Relaxed point defects in NbNCl2 (C2/m)

Each is one defect in a periodic cell, named by the atoms that it adds and removes. Nearby atoms may have rearranged, and its site needn't be the most stable one. Unless it was free, the lattice is the bulk crystal's, which may come from another functional.

One interstitial N atom (Cl24N13Nb12, charge +2, atomic moments summing to 0.8 μB), loosely relaxed in r2SCAN+rVV10:
49
Lattice="2.449 5.9938 7.3243 -2.449 5.9938 -7.3243 -11.4647 0 0.0125" pbc="T T T"
Nb -11.861 5.936 -6.457
N -6.788 6.13 -6.297
Cl -2.868 5.996 -5.84
N -7.5 5.653 -5.529
Cl -5.56 3.71 -4.395
Cl -11.342 5.981 -4.261
Cl -2.507 3.875 -2.946
Cl -8.384 5.998 -2.916
Cl -2.589 8.358 -2.915
Cl -10.982 3.697 -1.625
Cl -5.297 6.109 -1.643
Cl -11.016 8.214 -1.619
Cl -5.166 1.822 -1.436
Cl -5.212 10.268 -1.331
Nb -1.801 4.304 -0.817
Nb -1.919 8.219 -0.756
Nb -7.802 5.948 -0.729
N -2.023 6.154 -0.663
Nb -7.616 1.926 -0.5
Nb -7.64 9.939 -0.502
N -7.888 7.932 -0.353
N -2.238 1.692 -0.293
N -7.852 3.957 -0.348
N -2.246 10.246 -0.259
N -7.618 11.937 0.05
N -3.547 4.136 0.12
N -9.585 5.945 0.111
N -3.629 8.027 0.237
N -9.417 1.909 0.33
N -9.434 9.988 0.343
Nb -3.943 6.085 0.444
Nb -3.8 2.302 0.582
Nb -9.597 3.922 0.552
Nb -9.635 7.933 0.551
Nb -3.93 9.861 0.807
Cl -0.574 4.09 1.368
Cl -6.216 5.895 1.377
Cl -0.589 8.03 1.394
Cl -6.225 2.396 1.56
Cl -6.303 9.259 1.571
Cl -3.242 6.027 2.616
Cl -3.156 2.296 2.79
Cl -8.981 4.08 2.751
Cl -9.025 7.777 2.752
Cl -0.019 5.964 4.424
Cl -5.734 4.098 4.604
Cl -5.706 7.753 4.599
Cl -8.338 5.972 5.683
Nb 0.943 5.984 6.492

One interstitial N atom (Cl24N13Nb12, charge -2, atomic moments summing to 0.8 μB), loosely relaxed in r2SCAN+rVV10:
49
Lattice="2.449 5.9938 7.3243 -2.449 5.9938 -7.3243 -11.4647 0 0.0125" pbc="T T T"
Nb -11.972 5.999 -6.638
N -6.941 5.992 -5.921
Cl -2.906 5.992 -5.814
Cl -5.601 3.84 -4.457
Cl -5.597 8.141 -4.457
Cl -11.4 5.996 -4.403
Cl -8.248 5.996 -2.836
Cl -2.587 4.005 -2.739
Cl -2.588 7.979 -2.739
Cl -5.298 2.159 -1.483
Cl -10.992 3.958 -1.495
Cl -5.271 5.99 -1.461
Cl -10.993 8.037 -1.497
Cl -5.297 9.83 -1.484
Nb -7.693 5.998 -0.599
Nb -7.63 1.999 -0.523
Nb -2.026 3.938 -0.475
Nb -2.028 8.04 -0.476
Nb -7.632 9.997 -0.524
N -7.816 4.012 -0.253
N -7.817 7.982 -0.256
N -2.042 1.943 -0.184
N -2.069 5.993 -0.195
N -2.044 10.042 -0.184
N -9.507 5.997 0.247
N -9.448 1.985 0.284
N -9.449 10.01 0.28
N -3.724 3.966 0.382
N -3.726 8.018 0.38
Nb -9.599 3.999 0.594
Nb -9.6 7.997 0.592
Nb -3.87 1.75 0.659
Nb -3.807 5.991 0.688
Nb -3.872 10.236 0.658
Cl -6.301 5.998 1.55
Cl -6.288 2.315 1.591
Cl -0.504 3.98 1.58
Cl -0.504 8.009 1.579
Cl -6.292 9.676 1.589
Cl -8.939 3.975 2.808
Cl -8.944 8.021 2.806
Cl -3.226 5.994 2.926
Cl 0.247 5.988 4.238
Cl -5.797 4.06 4.572
Cl -5.798 7.939 4.574
Cl -8.354 6.002 5.785
Nb 0.604 5.988 6.544
N -1.273 5.996 6.793
N -5.229 5.997 7.224

One interstitial Nb atom (Cl24N12Nb13, charge +5), loosely relaxed in r2SCAN+rVV10:
49
Lattice="2.449 5.9938 7.3243 -2.449 5.9938 -7.3243 -11.4647 0 0.0125" pbc="T T T"
N -6.217 6.026 -7.027
Nb -12.156 5.942 -6.659
Cl -2.962 6.018 -5.788
Cl -5.272 4.006 -4.488
Cl -11.453 5.952 -4.512
Cl -5.502 8.04 -4.406
Cl -2.495 3.998 -2.851
Cl -8.213 6.243 -2.89
Cl -2.578 8.038 -2.834
Nb -7.195 3.996 -2.732
Cl -5.373 2.316 -1.753
Cl -5.371 5.683 -1.746
Cl -10.976 3.996 -1.634
Cl -11.022 7.843 -1.501
Cl -5.442 9.99 -1.348
N -7.924 3.998 -0.992
Nb -7.909 9.99 -0.975
Nb -1.938 3.997 -0.658
Nb -1.985 7.97 -0.655
Nb -7.519 1.7 -0.471
Nb -7.519 6.292 -0.469
N -2.041 2.001 -0.252
N -7.735 8.144 -0.257
N -2.041 5.992 -0.249
N -2.113 9.991 -0.226
N -9.551 9.99 0.187
N -9.261 1.965 0.288
N -3.696 3.996 0.31
N -9.263 6.027 0.289
N -3.767 7.962 0.301
Nb -9.578 3.997 0.39
Nb -3.829 9.992 0.627
Nb -9.707 8.046 0.666
Nb -3.708 2.023 0.764
Nb -3.709 5.97 0.764
Cl -0.363 3.994 1.38
Cl -6.222 2.117 1.502
Cl -6.224 5.874 1.505
Cl -0.515 7.971 1.539
Cl -5.927 9.991 2.331
Cl -8.933 3.994 2.58
Cl -9.006 8.033 2.814
Cl -3.059 5.942 2.921
Cl -6.125 3.994 4.219
Cl -5.769 7.745 4.434
Cl -0.13 5.945 4.487
Cl -8.573 6.141 5.821
Nb 0.463 6.017 6.665
N -5.285 5.842 7.065

Cl in place of one Nb atom (Cl25N12Nb11, charge +2), loosely relaxed in r2SCAN+rVV10:
48
Lattice="2.449 5.9938 7.3243 -2.449 5.9938 -7.3243 -11.4647 0 0.0125" pbc="T T T"
N -6.155 6.072 -6.962
Nb -11.995 5.915 -6.641
Cl -2.949 6.17 -5.755
Cl -5.616 4.036 -4.464
Cl -11.346 5.993 -4.455
Cl -2.409 4.058 -2.986
Cl -8.12 5.987 -2.781
Cl -2.519 8.027 -2.758
Cl -5.279 1.874 -1.61
Cl -10.978 3.991 -1.535
Cl -10.951 7.945 -1.489
Cl -5.199 10.046 -1.498
Cl -4.967 5.043 -1.244
Nb -1.868 4.101 -0.791
Nb -7.639 1.853 -0.666
Nb -1.872 7.968 -0.556
Nb -7.577 9.883 -0.634
Cl -8.016 5.543 -0.537
N -8.023 4.018 -0.416
N -2.142 2.156 -0.299
N -2.059 10.049 -0.252
N -2.037 5.995 -0.235
N -7.774 8.049 -0.199
N -3.971 4.181 -0.122
N -9.354 5.91 0.192
N -9.401 2.012 0.331
N -9.449 10.005 0.289
N -3.69 7.99 0.366
Nb -3.902 2.016 0.514
Nb -9.473 8.052 0.627
Nb -3.815 10.03 0.667
Nb -9.782 3.804 0.779
Nb -3.812 6.118 0.887
Cl -6.308 2.197 1.444
Cl -0.573 4.005 1.548
Cl -0.486 8.01 1.537
Cl -6.202 10.061 1.554
Cl -6.009 5.984 1.703
Cl -3.315 2.354 2.709
Cl -8.903 7.913 2.842
Cl -8.92 4.047 2.867
Cl -2.91 5.991 2.958
Cl -5.8 3.998 4.517
Cl -5.839 7.946 4.475
Cl 0.007 6.052 4.569
Cl -8.526 6.051 5.877
Nb 0.566 6.027 6.79
N -5.332 6.007 7.075

Cl in place of one Nb atom (Cl25N12Nb11, charge +4), loosely relaxed in r2SCAN+rVV10:
48
Lattice="2.449 5.9938 7.3243 -2.449 5.9938 -7.3243 -11.4647 0 0.0125" pbc="T T T"
N -6.157 5.978 -6.995
Nb -12.064 5.884 -6.527
Cl -2.953 6.027 -5.719
Cl -5.632 4.019 -4.435
Cl -11.309 6.037 -4.39
Cl -2.297 3.9 -2.993
Cl -2.689 7.888 -2.811
Cl -8.05 7.341 -2.381
Cl -5.324 1.795 -1.603
Cl -11.071 8.038 -1.567
Cl -5.186 9.889 -1.553
Cl -10.899 4.155 -1.419
Cl -4.892 4.967 -1.243
N -8.26 8.159 -0.955
Nb -1.879 3.993 -0.789
Nb -7.481 10.042 -0.763
Nb -1.967 7.872 -0.655
Nb -7.643 1.842 -0.616
N -7.974 4.032 -0.382
N -2.123 2.061 -0.317
Cl -7.945 5.518 -0.294
N -2.028 5.929 -0.258
N -2.07 9.962 -0.281
N -3.936 4.097 -0.097
N -9.233 5.968 0.386
N -3.687 7.917 0.387
Nb -3.891 1.921 0.496
N -9.363 1.994 0.517
Nb -9.679 8.127 0.544
N -9.223 9.992 0.545
Nb -3.788 9.958 0.697
Nb -9.882 3.744 0.857
Nb -3.76 6.039 0.92
Cl -6.24 9.877 1.441
Cl -6.294 2.17 1.454
Cl -0.445 7.957 1.481
Cl -0.636 3.848 1.618
Cl -5.989 6.081 1.68
Cl -3.291 2.257 2.682
Cl -8.831 7.81 2.667
Cl -8.837 4.148 2.818
Cl -2.858 5.929 2.97
Cl -5.647 4.443 4.4
Cl 0.025 5.961 4.53
Cl -5.926 8.056 4.563
Cl -8.501 6.005 5.937
Nb 0.566 5.922 6.735
N -5.453 5.986 6.95

Cl in place of one Nb atom (Cl25N12Nb11, charge -2), loosely relaxed in r2SCAN+rVV10:
48
Lattice="2.449 5.9938 7.3243 -2.449 5.9938 -7.3243 -11.4647 0 0.0125" pbc="T T T"
N -10.164 5.994 -7.297
N -6.1 5.998 -6.91
Nb -11.927 5.961 -6.577
Cl -2.959 5.949 -5.652
Cl -5.652 3.88 -4.419
Cl -5.566 8.123 -4.384
Cl -11.481 5.837 -4.306
Cl -8.521 6.735 -3.213
Cl -2.55 3.825 -2.803
Cl -2.545 8.1 -2.846
Cl -5.139 5.952 -1.592
Cl -11.014 8.191 -1.613
Cl -11.022 3.666 -1.515
Cl -8.369 5.558 -1.464
Cl -5.214 1.906 -1.364
Cl -5.185 10.133 -1.448
Nb -1.906 4.048 -0.595
Nb -1.933 7.941 -0.623
Nb -7.606 9.939 -0.524
Nb -7.63 2.003 -0.427
N -2.025 5.991 -0.367
N -7.777 8.045 -0.387
N -9.45 5.888 -0.239
N -1.948 1.998 -0.091
N -1.984 9.983 -0.147
N -7.696 3.874 0.039
N -3.719 7.994 0.205
N -3.691 3.991 0.263
N -9.441 9.959 0.344
N -9.482 1.968 0.417
Nb -9.468 7.974 0.417
Nb -4.022 5.996 0.517
Nb -9.5 3.944 0.65
Nb -3.711 2.03 0.72
Nb -3.76 9.97 0.665
Cl -0.459 7.834 1.442
Cl -0.488 4.197 1.533
Cl -6.111 6.029 1.578
Cl -6.199 9.856 1.612
Cl -6.157 2.089 1.72
Cl -3.106 6.036 2.697
Cl -8.91 7.693 2.665
Cl -8.992 4.138 2.909
Cl -5.735 4.282 4.583
Cl -0.045 6.046 4.633
Cl -5.764 8.01 4.661
Cl -8.49 5.978 5.931
Nb 0.575 5.996 6.863

Cl in place of one Nb atom (Cl25N12Nb11, charge -4), loosely relaxed in r2SCAN+rVV10:
48
Lattice="2.449 5.9938 7.3243 -2.449 5.9938 -7.3243 -11.4647 0 0.0125" pbc="T T T"
N -6.126 5.991 -6.932
Nb -11.836 5.99 -6.613
Cl -2.966 5.98 -5.687
Cl -5.561 3.779 -4.505
Cl -5.563 8.183 -4.481
Cl -11.309 5.973 -4.329
Cl -7.743 5.96 -3.666
Cl -2.54 3.959 -2.793
Cl -2.539 8.005 -2.813
Cl -8.815 5.984 -1.909
Cl -5.187 1.92 -1.465
Cl -11.048 3.718 -1.519
Cl -5.174 5.979 -1.499
Cl -11.05 8.257 -1.541
Cl -5.189 10.075 -1.485
Nb -1.881 4.056 -0.565
Nb -1.885 7.931 -0.584
Nb -7.678 2.117 -0.472
Nb -7.688 9.872 -0.494
N -1.964 5.993 -0.259
N -1.993 1.994 -0.172
N -7.76 8.007 -0.163
N -1.999 9.989 -0.198
N -7.757 3.981 -0.137
N -3.696 4.008 0.23
N -9.794 5.991 0.167
N -3.703 7.974 0.204
N -9.455 2.003 0.376
N -9.463 9.983 0.351
Nb -3.77 2.028 0.633
Nb -9.486 4.129 0.606
Nb -3.996 5.997 0.556
Nb -9.487 7.855 0.585
Nb -3.777 9.958 0.613
Cl -0.535 8.019 1.546
Cl -6.168 2.174 1.582
Cl -0.537 3.979 1.567
Cl -6.168 9.796 1.554
Cl -6.054 6 1.681
Cl -3.048 6.006 2.734
Cl -8.938 4.166 2.885
Cl -8.937 7.839 2.865
Cl -5.783 4.025 4.56
Cl -0.052 6.007 4.603
Cl -5.78 7.975 4.581
Cl -8.517 6.002 5.912
Nb 0.572 5.994 6.841
N -5.242 5.992 7.249

Cl in place of one Nb atom (Cl25N12Nb11, charge +3, atomic moments summing to 0.8 μB), loosely relaxed in r2SCAN+rVV10:
48
Lattice="2.449 5.9938 7.3243 -2.449 5.9938 -7.3243 -11.4647 0 0.0125" pbc="T T T"
N -6.159 5.978 -6.964
Nb -12.026 5.836 -6.564
Cl -2.948 6.032 -5.728
Cl -5.637 4.016 -4.404
Cl -11.325 6.023 -4.395
Cl -2.33 3.88 -2.986
Cl -2.732 7.881 -2.814
Cl -8.193 7.439 -2.518
Cl -5.324 1.806 -1.57
Cl -11.133 8.133 -1.572
Cl -10.924 4.092 -1.473
Cl -5.161 9.886 -1.506
Cl -4.896 4.97 -1.218
N -8.293 8.175 -1.028
Nb -1.853 3.987 -0.781
Nb -1.989 7.849 -0.665
Nb -7.483 10.046 -0.712
Nb -7.688 1.897 -0.588
Cl -7.897 5.536 -0.45
N -2.126 2.058 -0.302
N -7.968 3.993 -0.326
N -2.037 5.929 -0.277
N -2.073 9.961 -0.26
N -3.937 4.103 -0.068
N -9.235 5.988 0.289
N -3.689 7.912 0.417
Nb -3.898 1.925 0.512
N -9.372 1.995 0.521
Nb -9.677 8.035 0.503
N -9.201 9.951 0.532
Nb -3.775 9.954 0.714
Nb -9.781 3.8 0.814
Nb -3.775 6.039 0.946
Cl -6.281 2.085 1.493
Cl -0.441 7.92 1.479
Cl -6.234 9.818 1.473
Cl -0.594 3.919 1.56
Cl -5.962 6.065 1.715
Cl -3.275 2.305 2.686
Cl -8.848 7.827 2.657
Cl -8.908 4.157 2.886
Cl -2.816 5.948 2.986
Cl -5.574 4.502 4.427
Cl 0.045 5.981 4.556
Cl -5.91 8.009 4.557
Cl -8.498 5.982 5.936
Nb 0.57 5.929 6.774
N -5.433 5.984 6.97

Cl in place of one Nb atom (Cl25N12Nb11, charge +1, atomic moments summing to 0.7 μB), loosely relaxed in r2SCAN+rVV10:
48
Lattice="2.449 5.9938 7.3243 -2.449 5.9938 -7.3243 -11.4647 0 0.0125" pbc="T T T"
N -6.173 6.005 -6.879
Nb -12.024 5.895 -6.577
Cl -2.972 6.11 -5.675
Cl -5.707 3.748 -4.441
Cl -11.38 5.964 -4.382
Cl -2.572 3.935 -2.93
Cl -5.701 6.865 -2.935
Cl -2.477 8.142 -2.85
Cl -5.278 1.914 -1.537
Cl -11.061 3.886 -1.522
Cl -5.289 5.391 -1.534
Cl -10.965 8.016 -1.529
Cl -5.262 10.148 -1.468
Nb -2.038 4.07 -0.715
Cl -8.133 5.521 -0.662
Nb -7.68 1.849 -0.584
Nb -1.945 7.952 -0.624
Nb -7.62 9.872 -0.587
N -8.108 3.969 -0.461
N -2.052 6 -0.32
N -7.854 8.019 -0.269
N -2.108 2.033 -0.249
N -2.047 9.984 -0.132
N -9.473 5.889 0.146
N -3.802 4.062 0.177
N -3.782 7.964 0.169
N -9.45 1.97 0.367
N -9.479 9.985 0.351
Nb -3.875 2.018 0.533
Nb -9.538 8.023 0.601
Nb -9.873 3.779 0.723
Nb -3.903 6.022 0.729
Nb -3.838 9.944 0.682
Cl -6.318 2.168 1.501
Cl -0.516 7.883 1.493
Cl -0.634 4.064 1.562
Cl -6.077 6.023 1.617
Cl -6.258 9.959 1.584
Cl -3.361 2.683 2.743
Cl -8.96 4.129 2.796
Cl -3.019 6.068 2.826
Cl -8.945 7.832 2.815
Cl -5.833 7.784 4.529
Cl -5.854 4.1 4.564
Cl -0.068 5.953 4.625
Cl -8.555 5.984 5.939
Nb 0.514 5.973 6.848
N -5.353 5.989 7.174

Cl in place of one Nb atom (Cl25N12Nb11, charge +5, atomic moments summing to 0.7 μB), loosely relaxed in r2SCAN+rVV10:
48
Lattice="2.449 5.9938 7.3243 -2.449 5.9938 -7.3243 -11.4647 0 0.0125" pbc="T T T"
N -6.158 5.975 -7.001
Nb -12.082 5.846 -6.553
Cl -2.937 5.999 -5.729
Cl -5.655 4.032 -4.424
Cl -11.309 5.896 -4.425
Cl -2.281 3.905 -2.98
Cl -2.715 7.853 -2.832
Cl -8.134 7.377 -2.471
Cl -5.335 1.79 -1.586
Cl -5.148 9.891 -1.578
Cl -11.101 7.938 -1.52
Cl -10.874 4.185 -1.381
Cl -4.891 4.954 -1.231
N -8.293 8.198 -1.088
Nb -1.879 3.998 -0.776
Nb -7.414 10.15 -0.779
Nb -2.004 7.876 -0.688
Nb -7.622 1.875 -0.608
N -2.111 2.055 -0.3
N -8.003 4.034 -0.348
Cl -7.91 5.524 -0.29
N -2.074 9.956 -0.288
N -2.03 5.937 -0.234
N -3.93 4.089 -0.085
N -9.173 6.043 0.391
N -3.695 7.919 0.39
N -9.194 9.928 0.409
Nb -3.877 1.921 0.515
N -9.37 1.961 0.542
Nb -9.747 8.097 0.612
Nb -3.777 9.962 0.702
Nb -9.87 3.714 0.877
Nb -3.752 6.047 0.919
Cl -6.257 9.743 1.408
Cl -6.293 2.206 1.468
Cl -0.471 8.038 1.537
Cl -0.616 3.856 1.644
Cl -6.009 6.074 1.665
Cl -3.282 2.232 2.697
Cl -8.89 7.862 2.72
Cl -8.813 4.193 2.829
Cl -2.864 5.959 2.982
Cl -5.614 4.504 4.384
Cl 0.039 5.984 4.522
Cl -5.926 8.065 4.583
Cl -8.49 5.965 5.924
Nb 0.565 5.928 6.726
N -5.425 6.001 6.981

Cl in place of one Nb atom (Cl25N12Nb11, charge -1, atomic moments summing to 0.7 μB), loosely relaxed in r2SCAN+rVV10:
48
Lattice="2.449 5.9938 7.3243 -2.449 5.9938 -7.3243 -11.4647 0 0.0125" pbc="T T T"
N -10.159 5.979 -7.255
N -6.091 6.008 -6.874
Nb -11.933 5.939 -6.531
Cl -2.946 5.941 -5.626
Cl -5.645 3.876 -4.385
Cl -5.531 8.148 -4.358
Cl -11.461 5.834 -4.274
Cl -8.446 6.819 -3.281
Cl -2.522 3.8 -2.794
Cl -2.566 8.135 -2.85
Cl -8.332 5.543 -1.596
Cl -5.188 5.944 -1.573
Cl -11.029 8.145 -1.636
Cl -10.974 3.771 -1.489
Cl -5.188 10.159 -1.427
Cl -5.22 1.897 -1.342
Nb -1.938 4.06 -0.577
Nb -1.983 7.954 -0.629
Nb -7.594 1.96 -0.462
Nb -7.56 9.939 -0.53
N -9.378 5.899 -0.417
N -2.071 6.004 -0.376
N -7.807 8.055 -0.368
N -1.932 2.01 -0.069
N -1.992 9.986 -0.128
N -7.73 3.842 -0.023
N -3.751 8.007 0.221
N -3.703 3.992 0.283
N -9.462 9.977 0.32
N -9.487 1.927 0.424
Nb -9.53 8.063 0.389
Nb -4.045 6.005 0.535
Nb -9.5 3.82 0.657
Nb -3.76 9.981 0.706
Nb -3.681 2.029 0.76
Cl -0.474 7.817 1.413
Cl -0.455 4.273 1.509
Cl -6.141 6.011 1.592
Cl -6.205 9.837 1.634
Cl -6.154 2.135 1.746
Cl -8.964 7.62 2.603
Cl -3.122 6.046 2.704
Cl -8.964 4.096 2.888
Cl -5.708 4.287 4.594
Cl -0.039 6.045 4.66
Cl -5.777 7.931 4.657
Cl -8.485 5.989 5.951
Nb 0.584 5.996 6.883

Cl in place of one Nb atom (Cl25N12Nb11, charge -3, atomic moments summing to 0.7 μB), loosely relaxed in r2SCAN+rVV10:
48
Lattice="2.449 5.9938 7.3243 -2.449 5.9938 -7.3243 -11.4647 0 0.0125" pbc="T T T"
N -6.111 5.989 -6.923
Nb -11.869 6 -6.603
Cl -2.949 5.982 -5.688
Cl -5.543 3.733 -4.516
Cl -5.57 8.222 -4.48
Cl -11.323 5.993 -4.345
Cl -7.606 5.87 -3.68
Cl -2.519 3.937 -2.818
Cl -2.52 8.025 -2.834
Cl -8.78 6.044 -2.083
Cl -5.197 1.908 -1.457
Cl -11.02 3.787 -1.505
Cl -5.224 5.983 -1.499
Cl -11.028 8.223 -1.511
Cl -5.2 10.085 -1.48
Nb -1.898 4.054 -0.587
Nb -1.899 7.918 -0.603
Nb -7.648 2.097 -0.476
Nb -7.659 9.904 -0.485
N -1.989 5.988 -0.288
N -1.983 1.997 -0.168
N -1.986 9.982 -0.198
N -7.807 3.994 -0.124
N -7.819 8.005 -0.127
N -3.708 4.005 0.214
N -9.776 6.004 0.246
N -3.71 7.97 0.192
N -9.454 1.996 0.346
N -9.46 10.009 0.342
Nb -4.026 5.99 0.547
Nb -3.76 2.031 0.633
Nb -9.5 4.043 0.65
Nb -3.761 9.946 0.604
Nb -9.505 7.959 0.654
Cl -0.536 7.934 1.547
Cl -6.187 2.153 1.596
Cl -0.53 4.054 1.557
Cl -6.183 9.792 1.559
Cl -6.099 5.998 1.665
Cl -3.103 5.998 2.734
Cl -8.925 4.081 2.906
Cl -8.925 7.918 2.91
Cl -5.774 4.001 4.59
Cl -0.043 6.003 4.602
Cl -5.764 7.997 4.598
Cl -8.504 6.006 5.905
Nb 0.573 5.991 6.835
N -5.255 5.996 7.247

N in place of one Cl atom (Cl23N13Nb12, charge -2), loosely relaxed in r2SCAN+rVV10:
48
Lattice="2.449 5.9938 7.3243 -2.449 5.9938 -7.3243 -11.4647 0 0.0125" pbc="T T T"
N -6.11 5.997 -7.043
Nb -12.394 5.996 -6.672
N -2.77 5.999 -6.373
Cl -5.634 3.994 -4.478
Cl -11.526 5.995 -4.518
Cl -5.634 7.999 -4.478
Cl -2.523 4.009 -2.815
Cl -8.282 5.995 -2.784
Cl -2.523 7.984 -2.815
Cl -5.224 1.999 -1.51
Cl -10.972 4.029 -1.508
Cl -5.257 5.995 -1.499
Cl -10.972 7.96 -1.507
Cl -5.223 9.994 -1.511
Nb -7.682 1.9 -0.582
Nb -1.944 3.993 -0.577
Nb -1.943 8.001 -0.577
Nb -7.683 10.09 -0.581
Nb -7.693 5.995 -0.546
N -2 2.017 -0.212
N -7.755 3.992 -0.188
N -2.034 5.997 -0.224
N -7.755 7.998 -0.188
N -1.999 9.976 -0.211
N -9.48 1.979 0.241
N -3.73 4 0.244
N -3.729 7.994 0.244
N -9.48 10.011 0.242
N -9.456 5.995 0.304
Nb -3.782 1.942 0.608
Nb -9.524 3.961 0.616
Nb -3.809 5.999 0.623
Nb -9.523 8.029 0.616
Nb -3.783 10.055 0.608
Cl -6.219 1.967 1.545
Cl -0.516 4.027 1.545
Cl -0.516 7.968 1.546
Cl -6.219 10.023 1.546
Cl -6.228 5.994 1.574
Cl -3.203 5.997 2.847
Cl -8.954 3.918 2.852
Cl -8.954 8.072 2.852
Cl -5.791 3.946 4.493
Cl -5.791 8.042 4.493
Cl 0.007 5.998 4.588
Cl -8.459 5.995 5.557
Nb 0.813 5.997 6.863
N -5.26 5.995 7.028

N in place of one Cl atom (Cl23N13Nb12, charge -1, atomic moments summing to 0.7 μB), loosely relaxed in r2SCAN+rVV10:
48
Lattice="2.449 5.9938 7.3243 -2.449 5.9938 -7.3243 -11.4647 0 0.0125" pbc="T T T"
N -6.121 5.996 -7.063
Nb -12.297 5.996 -6.699
N -2.8 5.999 -6.417
Cl -5.66 4.005 -4.477
Cl -11.541 5.995 -4.524
Cl -5.66 7.989 -4.477
Cl -2.521 3.987 -2.802
Cl -8.276 5.995 -2.77
Cl -2.521 8.006 -2.801
Cl -5.226 2.02 -1.498
Cl -10.959 4.028 -1.499
Cl -5.25 5.995 -1.49
Cl -10.959 7.963 -1.499
Cl -5.226 9.972 -1.498
Nb -7.692 1.912 -0.579
Nb -1.921 3.998 -0.573
Nb -1.921 7.995 -0.573
Nb -7.692 10.078 -0.58
Nb -7.678 5.995 -0.541
N -1.959 1.996 -0.187
N -7.766 3.992 -0.18
N -2.008 5.997 -0.224
N -7.766 7.999 -0.18
N -1.957 9.998 -0.186
N -9.5 1.971 0.243
N -9.5 10.02 0.243
N -3.697 3.997 0.254
N -9.451 5.996 0.328
N -3.697 7.996 0.254
Nb -3.783 1.947 0.612
Nb -9.537 3.98 0.629
Nb -3.809 5.997 0.624
Nb -9.536 8.01 0.629
Nb -3.782 10.047 0.612
Cl -6.221 1.958 1.541
Cl -6.22 10.033 1.541
Cl -0.512 4.022 1.563
Cl -6.218 5.995 1.574
Cl -0.512 7.972 1.563
Cl -3.207 5.996 2.846
Cl -8.948 3.902 2.854
Cl -8.948 8.089 2.854
Cl -5.788 3.948 4.502
Cl -0.032 5.998 4.517
Cl -5.788 8.042 4.502
Cl -8.481 5.995 5.535
Nb 0.703 5.997 6.751
N -5.279 5.995 7.025

N in place of one Nb atom (Cl24N13Nb11, charge +2), loosely relaxed in r2SCAN+rVV10:
48
Lattice="2.449 5.9938 7.3243 -2.449 5.9938 -7.3243 -11.4647 0 0.0125" pbc="T T T"
N -6.072 5.998 -7.11
Nb -12.027 6.092 -6.607
Cl -2.863 5.931 -5.734
Cl -5.705 3.944 -4.55
Cl -5.564 8.091 -4.456
Cl -11.314 6.1 -4.433
Cl -2.495 8.136 -2.99
Cl -2.333 3.835 -2.876
Cl -8.165 2.208 -2.651
Cl -8.145 5.908 -2.202
Cl -5.062 5.93 -1.781
Cl -5.191 2.033 -1.463
Cl -10.812 3.932 -1.495
Cl -5.307 10.096 -1.544
Cl -10.94 8.092 -1.434
Nb -1.945 8.03 -0.797
Nb -1.803 3.966 -0.652
N -8.489 6.656 -0.676
Nb -7.635 10.081 -0.58
Nb -7.48 2.002 -0.476
N -8.11 7.851 -0.452
N -2.012 6.021 -0.426
N -1.852 1.983 -0.173
N -1.951 9.985 -0.25
N -3.721 8.03 0.019
N -9.318 6.075 0.139
N -3.584 3.944 0.157
Nb -3.868 5.989 0.196
N -9.339 2.045 0.345
N -7.555 3.983 0.258
N -9.33 9.993 0.536
Nb -3.77 9.994 0.548
Nb -3.668 2.013 0.658
Nb -9.526 3.995 0.683
Nb -9.809 8.178 0.883
Cl -6.506 4.944 1.122
Cl -0.431 4.258 1.512
Cl -6.251 9.719 1.468
Cl -6.081 1.707 1.61
Cl -0.58 7.918 1.629
Cl -4.034 6.119 2.503
Cl -8.755 7.722 2.827
Cl -9.05 4.08 2.923
Cl -0.036 6.051 4.491
Cl -5.898 3.99 4.571
Cl -8.414 5.966 5.862
Nb 0.59 5.995 6.69
N -5.312 5.988 7.051

N in place of one Nb atom (Cl24N13Nb11, charge -2), loosely relaxed in r2SCAN+rVV10:
48
Lattice="2.449 5.9938 7.3243 -2.449 5.9938 -7.3243 -11.4647 0 0.0125" pbc="T T T"
N -6.093 5.993 -6.969
Nb -11.93 6.008 -6.56
Cl -2.958 6.016 -5.673
Cl -5.587 3.889 -4.431
Cl -5.604 8.095 -4.44
Cl -11.42 6.057 -4.328
Cl -8.448 5.582 -3.065
Cl -2.548 3.877 -2.862
Cl -2.517 8.133 -2.836
Cl -10.993 3.843 -1.608
Cl -5.202 6.021 -1.588
Cl -10.95 8.153 -1.553
Cl -5.186 1.884 -1.491
Cl -5.19 10.089 -1.479
N -8.487 6.14 -0.891
Nb -7.543 2.008 -0.569
Nb -1.935 4.051 -0.636
Nb -1.919 7.934 -0.609
Nb -7.543 10.012 -0.523
N -2.034 5.993 -0.387
N -9.461 6.003 -0.28
N -1.965 1.999 -0.161
N -7.784 3.856 -0.223
N -7.754 8.164 -0.099
N -1.95 9.989 -0.138
N -7.726 0.01 -0.004
N -3.716 3.99 0.2
N -3.7 7.996 0.225
N -9.51 1.948 0.283
N -9.512 10.061 0.341
Nb -9.529 3.807 0.479
Nb -4.059 5.99 0.489
Nb -9.504 8.203 0.581
Nb -3.736 2.013 0.664
Nb -3.726 9.97 0.68
Cl -0.481 4.168 1.451
Cl -0.475 7.799 1.489
Cl -6.16 2.032 1.589
Cl -6.134 5.97 1.581
Cl -6.14 9.983 1.59
Cl -8.964 4.143 2.716
Cl -3.099 5.982 2.673
Cl -8.957 7.866 2.811
Cl -5.729 4.095 4.588
Cl -0.039 5.977 4.591
Cl -5.718 7.832 4.551
Cl -8.485 5.986 5.89
Nb 0.585 5.991 6.816
